Relaxed structures: P-6m2 MoP(10-10) on I-42d CdSnP2(110)

9 cells of MoP(10-10) on 2 of CdSnP2(110), with [1-21-6] along [1-11]; the film is strained by +5.0% and −0.3% in the plane and −1.3% along its normal. The learned potential PET-MAD placed the film on the substrate, for up to three pairs of terminations. DFT then relaxed up to 6 Å on each side of the interface, with the rest of the substrate held and the rest of the film rigid, and the same atoms of each slab alone.

The interface (22 Cd, 45 Mo, 89 P and 22 Sn atoms), relaxed in r2SCAN+rVV10:
178
Lattice="7.1345 0 0 2.6616 13.5499 0 0 0 50.4" pbc="T T F"
P 2.388 6.079 7.69
P 7.286 12.854 7.69
P 6.999 2.598 7.963
P 4.763 9.373 7.963
Sn 6.722 0.167 8.487
Cd 2.161 3.69 8.464
Sn 4.486 6.942 8.487
Cd 7.059 10.465 8.464
Cd 1.385 6.757 10
Cd 6.283 13.532 10
Sn 5.98 3.425 10.116
P 6.081 5.945 10.111
Sn 3.744 10.2 10.116
P 3.844 12.72 10.111
P 3.621 2.551 10.198
P 8.519 9.326 10.198
P 7.174 2.584 12.193
Sn 2.427 3.386 12.248
P 2.462 5.911 12.226
P 4.938 9.359 12.193
Sn 7.325 10.161 12.248
P 7.361 12.686 12.226
Cd 7.121 0.014 12.259
Cd 4.885 6.789 12.259
Sn 3.567 0 14.317
P 3.601 2.514 14.284
Cd 6.016 3.388 14.317
Sn 1.331 6.775 14.317
P 8.499 9.289 14.284
Cd 3.78 10.162 14.317
P 6.089 5.955 14.35
P 3.852 12.73 14.35
Sn 0 0 16.407
P 7.168 2.514 16.44
Cd 2.449 3.388 16.407
P 2.521 5.955 16.374
Sn 4.898 6.775 16.407
P 4.932 9.289 16.44
Cd 7.347 10.162 16.407
P 7.42 12.73 16.374
Cd 3.567 0 18.497
P 3.64 2.567 18.53
Sn 6.016 3.388 18.497
P 6.05 5.902 18.464
Cd 1.331 6.775 18.497
P 8.538 9.342 18.53
Sn 3.78 10.162 18.497
P 3.814 12.676 18.464
Cd 0 0 20.587
P 7.207 2.567 20.554
Sn 2.449 3.388 20.587
P 2.483 5.902 20.62
Cd 4.898 6.775 20.587
P 4.971 9.342 20.554
Sn 7.347 10.162 20.587
P 7.381 12.676 20.62
P 3.601 2.514 22.644
P 8.499 9.289 22.644
Sn 3.567 0 22.677
Cd 6.016 3.388 22.677
P 6.089 5.955 22.71
Sn 1.331 6.775 22.677
Cd 3.78 10.162 22.677
P 3.852 12.73 22.71
Sn 7.142 0.056 24.724
Sn 4.897 6.845 24.741
Cd 7.336 10.233 24.693
P 7.308 2.568 24.775
Cd 2.594 3.427 24.826
P 2.526 5.996 24.756
P 7.418 12.792 24.777
P 4.945 9.354 24.862
P 3.896 12.696 26.709
P 6.105 5.985 26.767
Cd 8.409 7.01 26.768
P 8.636 9.511 26.765
Cd 3.593 0.159 26.923
P 3.932 2.648 26.894
Sn 6.273 3.492 26.877
Sn 3.891 10.18 27.043
Sn 7.256 10.341 28.623
Cd 9.74 13.543 28.62
P 0.571 2.512 28.748
P 2.387 5.977 28.8
Cd 4.855 6.549 28.867
Sn 2.913 3.515 28.992
P 5.059 9.152 29.158
P 6.447 12.668 29.366
P 4.817 11.991 30.779
P 3.504 1.391 30.879
P 7.663 2.888 30.917
P 4.985 4.315 30.859
P 2.023 5.902 30.937
P 3.349 8.951 30.871
P 6.314 7.393 30.969
P 7.833 10.314 31.031
P 9.082 13.422 30.967
Mo 5.557 9.658 31.836
Mo 1.434 0.625 31.92
Mo 5.586 2.104 31.919
Mo 2.787 3.618 31.869
Mo 7.04 5.156 31.936
Mo 4.201 6.639 31.909
Mo 8.426 8.097 31.941
Mo 2.763 11.189 31.911
Mo 6.95 12.665 31.886
P 7.1 1.386 33.734
P 4.225 2.891 33.738
P 1.352 4.388 33.707
P 5.599 5.9 33.744
P 2.757 7.381 33.734
P 6.985 8.915 33.72
P 4.143 10.41 33.709
P 8.414 11.907 33.724
P 5.513 13.426 33.718
Mo 4.977 0.619 34.621
Mo 2.102 2.127 34.623
Mo 6.36 3.64 34.635
Mo 3.485 5.132 34.631
Mo 7.743 6.644 34.624
Mo 4.873 8.15 34.628
Mo 2.004 9.656 34.624
Mo 6.264 11.174 34.61
Mo 3.394 12.681 34.627
P 3.544 1.379 36.467
P 0.669 2.885 36.467
P 4.928 4.39 36.467
P 2.053 5.896 36.467
P 6.312 7.402 36.467
P 3.437 8.907 36.467
P 7.697 10.413 36.467
P 4.821 11.918 36.467
P 9.081 13.424 36.467
Mo 1.413 0.626 37.379
Mo 5.673 2.132 37.379
Mo 2.798 3.637 37.379
Mo 7.057 5.143 37.379
Mo 4.182 6.649 37.379
Mo 8.441 8.154 37.379
Mo 5.566 9.66 37.379
Mo 2.691 11.165 37.379
Mo 6.95 12.671 37.379
P 7.107 1.378 39.233
P 4.232 2.884 39.233
P 1.357 4.389 39.233
P 5.616 5.895 39.233
P 2.741 7.401 39.233
P 7.001 8.906 39.233
P 4.125 10.412 39.233
P 8.385 11.917 39.233
P 5.51 13.423 39.233
Mo 4.979 0.622 40.133
Mo 2.103 2.128 40.133
Mo 6.363 3.634 40.133
Mo 3.488 5.139 40.133
Mo 7.747 6.645 40.133
Mo 4.872 8.15 40.133
Mo 1.997 9.656 40.133
Mo 6.256 11.161 40.133
Mo 3.381 12.667 40.133
P 3.542 1.376 42.034
P 0.667 2.881 42.034
P 4.927 4.387 42.034
P 2.051 5.892 42.034
P 6.311 7.398 42.034
P 3.436 8.903 42.034
P 7.695 10.409 42.034
P 4.82 11.915 42.034
P 9.079 13.42 42.034
Mo 1.414 0.622 42.677
Mo 5.673 2.128 42.677
Mo 2.798 3.633 42.677
Mo 7.057 5.139 42.677
Mo 4.182 6.644 42.677
Mo 8.442 8.15 42.677
Mo 5.566 9.655 42.677
Mo 2.691 11.161 42.677
Mo 6.951 12.667 42.677

The strained slab of P-6m2 MoP(10-10) alone (45 Mo and 45 P atoms), relaxed in r2SCAN+rVV10:
90
Lattice="7.1345 0 0 2.6616 13.5499 0 0 0 25.6" pbc="T T F"
P 3.677 1.404 6.977
P 0.8 2.912 6.976
P 5.049 4.422 6.976
P 2.172 5.929 6.977
P 6.436 7.433 6.977
P 3.568 8.931 6.974
P 7.822 10.442 6.977
P 4.942 11.952 6.974
P 9.209 13.451 6.977
Mo 1.542 0.657 7.96
Mo 5.802 2.165 7.962
Mo 2.924 3.667 7.964
Mo 7.181 5.168 7.961
Mo 4.307 6.676 7.96
Mo 8.57 8.185 7.96
Mo 5.694 9.69 7.962
Mo 2.816 11.193 7.962
Mo 7.076 12.698 7.96
P 7.239 1.407 9.763
P 4.363 2.914 9.764
P 1.486 4.419 9.764
P 5.745 5.926 9.763
P 2.87 7.432 9.763
P 7.132 8.935 9.764
P 4.255 10.442 9.761
P 8.513 11.948 9.764
P 5.64 13.451 9.763
Mo 5.108 0.656 10.662
Mo 2.233 2.161 10.661
Mo 6.492 3.667 10.661
Mo 3.616 5.172 10.661
Mo 7.875 6.677 10.661
Mo 5.001 8.184 10.661
Mo 2.127 9.689 10.661
Mo 6.384 11.194 10.661
Mo 3.509 12.7 10.661
P 3.67 1.409 12.503
P 0.795 2.914 12.503
P 5.055 4.42 12.503
P 2.179 5.925 12.503
P 6.439 7.431 12.503
P 3.564 8.936 12.503
P 7.823 10.442 12.503
P 4.948 11.948 12.503
P 9.207 13.453 12.503
Mo 1.54 0.656 13.415
Mo 5.799 2.161 13.415
Mo 2.924 3.667 13.415
Mo 7.183 5.172 13.415
Mo 4.308 6.678 13.415
Mo 8.568 8.183 13.415
Mo 5.692 9.689 13.415
Mo 2.817 11.194 13.415
Mo 7.077 12.7 13.415
P 7.234 1.408 15.269
P 4.359 2.913 15.269
P 1.484 4.419 15.269
P 5.743 5.924 15.269
P 2.868 7.43 15.269
P 7.127 8.935 15.269
P 4.252 10.441 15.269
P 8.511 11.947 15.269
P 5.636 13.452 15.269
Mo 5.105 0.652 16.169
Mo 2.23 2.157 16.169
Mo 6.489 3.663 16.169
Mo 3.614 5.168 16.169
Mo 7.873 6.674 16.169
Mo 4.998 8.18 16.169
Mo 2.123 9.685 16.169
Mo 6.382 11.191 16.169
Mo 3.507 12.696 16.169
P 3.669 1.405 18.07
P 0.794 2.911 18.07
P 5.053 4.416 18.07
P 2.178 5.922 18.07
P 6.437 7.427 18.07
P 3.562 8.933 18.07
P 7.821 10.438 18.07
P 4.946 11.944 18.07
P 9.206 13.449 18.07
Mo 1.54 0.652 18.714
Mo 5.8 2.157 18.714
Mo 2.924 3.663 18.714
Mo 7.184 5.168 18.714
Mo 4.309 6.674 18.714
Mo 8.568 8.179 18.714
Mo 5.693 9.685 18.714
Mo 2.818 11.19 18.714
Mo 7.077 12.696 18.714
